Relaxed structures from a DFT study of these cases:
- a bilayer of WSSe (Se-W-S from the bottom) on WSSe (S-W-Se from the bottom) in AbA BcB stacking; sites lettered from the bottom, anions in capitals
- a bilayer of WSSe (Se-W-S from the bottom) on WSSe (S-W-Se from the bottom) midway between AbA BcB and AbA CaC stacking; sites lettered from the bottom, anions in capitals
- a bilayer of WSSe (Se-W-S from the bottom) on WSSe (S-W-Se from the bottom) in AbA AbA stacking; sites lettered from the bottom, anions in capitals
- a bilayer of WSSe (Se-W-S from the bottom) on WSSe (S-W-Se from the bottom) sliding from AbA BcB to AbA CaC stacking; sites lettered from the bottom, anions in capitals
- a bilayer of WSSe (Se-W-S from the bottom) on WSSe (S-W-Se from the bottom) with its upper layer shifted 1/6 of the cell's long diagonal from AbA AbA stacking; sites lettered from the bottom, anions in capitals
- a bilayer of WSSe (Se-W-S from the bottom) on WSSe (S-W-Se from the bottom) with its upper layer shifted 5/12 of the cell's long diagonal from AbA AbA stacking; sites lettered from the bottom, anions in capitals

They can include metastable forms, forms that only their symmetry keeps from distorting, and reference structures, such as a clean host or a free molecule. Many lattices were held, and may come from another functional.

A free-standing sheet (2 S, 2 Se and 2 W atoms), relaxed in r2SCAN+rVV10:
6
Lattice="2.803 -1.6183 0 2.803 1.6183 0 0 0 24" pbc="T T F"
S 0 0 6.826
W 1.869 0 8.358
Se 0 0 10.059
Se 0 0 13.941
W 1.869 0 15.642
S 0 0 17.174

A free-standing sheet (2 S, 2 Se and 2 W atoms), relaxed in r2SCAN+rVV10 with the layers' lateral shift held:
6
Lattice="2.803 -1.6183 0 2.803 1.6183 0 0 0 24" pbc="T T F"
S 0.002 0 6.943
W 1.869 0 8.475
Se 5.603 0 10.176
Se 0.937 0 13.824
W 2.803 0 15.525
S 0.932 0 17.057

A free-standing sheet (2 S, 2 Se and 2 W atoms), relaxed in r2SCAN+rVV10 with the layers' lateral shift held:
6
Lattice="2.803 -1.6183 0 2.803 1.6183 0 0 0 24" pbc="T T F"
S 5.605 0 7.073
W 1.869 0 8.605
Se 0.001 0 10.306
Se 2.335 0 13.694
W 4.205 0 15.395
S 2.337 0 16.927

A free-standing sheet (2 S, 2 Se and 2 W atoms), relaxed in rev-vdW-DF2:
6
Lattice="2.8004 -1.6168 0 2.8004 1.6168 0 0 0 24" pbc="T T F"
S 0 0 6.832
W 1.867 0 8.376
Se 0 0 10.098
Se 0 0 13.902
W 1.867 0 15.624
S 0 0 17.168

A free-standing sheet (2 S, 2 Se and 2 W atoms), relaxed in rev-vdW-DF2 with the layers' lateral shift held:
6
Lattice="2.8004 -1.6168 0 2.8004 1.6168 0 0 0 24" pbc="T T F"
S 0.003 0 6.946
W 1.867 0 8.491
Se 5.598 0 10.213
Se 0.936 0 13.787
W 2.8 0 15.509
S 0.931 0 17.054

A free-standing sheet (2 S, 2 Se and 2 W atoms), relaxed in rev-vdW-DF2 with the layers' lateral shift held:
6
Lattice="2.8004 -1.6168 0 2.8004 1.6168 0 0 0 24" pbc="T T F"
S 5.599 0 7.085
W 1.867 0 8.63
Se 0.001 0 10.352
Se 2.333 0 13.649
W 4.201 0 15.37
S 2.334 0 16.915

A free-standing sheet (2 S, 2 Se and 2 W atoms), relaxed in optB86b-vdW:
6
Lattice="2.7986 -1.6158 0 2.7986 1.6158 0 0 0 24" pbc="T T F"
S 0 0 6.827
W 1.866 0 8.373
Se 0 0 10.095
Se 0 0 13.905
W 1.866 0 15.627
S 0 0 17.173

A free-standing sheet (2 S, 2 Se and 2 W atoms), relaxed in optB86b-vdW with the layers' lateral shift held:
6
Lattice="2.7986 -1.6158 0 2.7986 1.6158 0 0 0 24" pbc="T T F"
S 0.003 0 6.94
W 1.866 0 8.485
Se 5.594 0 10.208
Se 0.936 0 13.792
W 2.798 0 15.514
S 0.931 0 17.06

A free-standing sheet (2 S, 2 Se and 2 W atoms), relaxed in optB86b-vdW:
6
Lattice="2.7986 -1.6158 0 2.7986 1.6158 0 0 0 24" pbc="T T F"
S 0 0 7.11
W 1.866 0 8.655
Se 0 0 10.378
Se 1.866 0 13.623
W 3.731 0 15.344
S 1.866 0 16.89

A free-standing sheet (2 S, 2 Se and 2 W atoms), relaxed in optB86b-vdW with the layers' lateral shift held:
6
Lattice="2.7986 -1.6158 0 2.7986 1.6158 0 0 0 24" pbc="T T F"
S 5.596 0 7.077
W 1.866 0 8.622
Se 0.001 0 10.345
Se 2.331 0 13.655
W 4.198 0 15.377
S 2.333 0 16.923

A free-standing sheet (2 S, 2 Se and 2 W atoms), relaxed in optB86b-vdW with the layers' lateral shift held:
6
Lattice="2.7986 -1.6158 0 2.7986 1.6158 0 0 0 24" pbc="T T F"
S 0 0 7.052
W 1.866 0 8.598
Se 0 0 10.32
Se 2.799 0 13.68
W 4.664 0 15.402
S 2.798 0 16.948

A free-standing sheet (2 S, 2 Se and 2 W atoms), relaxed in LDA:
6
Lattice="2.7634 -1.5954 0 2.7634 1.5954 0 0 0 24" pbc="T T F"
S 0 0 6.849
W 1.842 0 8.38
Se 0 0 10.086
Se 0 0 13.914
W 1.842 0 15.62
S 0 0 17.151

A free-standing sheet (2 S, 2 Se and 2 W atoms), relaxed in LDA with the layers' lateral shift held:
6
Lattice="2.7634 -1.5954 0 2.7634 1.5954 0 0 0 24" pbc="T T F"
S 0.002 0 6.985
W 1.842 0 8.515
Se 5.525 0 10.221
Se 0.923 0 13.779
W 2.763 0 15.485
S 0.92 0 17.015

A free-standing sheet (2 S, 2 Se and 2 W atoms), relaxed in LDA with the layers' lateral shift held:
6
Lattice="2.7634 -1.5954 0 2.7634 1.5954 0 0 0 24" pbc="T T F"
S 5.525 0 7.155
W 1.842 0 8.686
Se 0.002 0 10.393
Se 2.302 0 13.608
W 4.145 0 15.314
S 2.304 0 16.845

A free-standing sheet (2 S, 2 Se and 2 W atoms), relaxed in r2SCAN+rVV10 with the layers' lateral shift held:
6
Lattice="2.803 -1.6183 0 2.803 1.6183 0 0 0 24" pbc="T T F"
S 2.803 1.616 7.004
W 1.869 0 8.536
Se 2.803 -1.615 10.237
Se 2.803 0.402 13.763
W 4.672 0.405 15.464
S 2.803 0.407 16.996
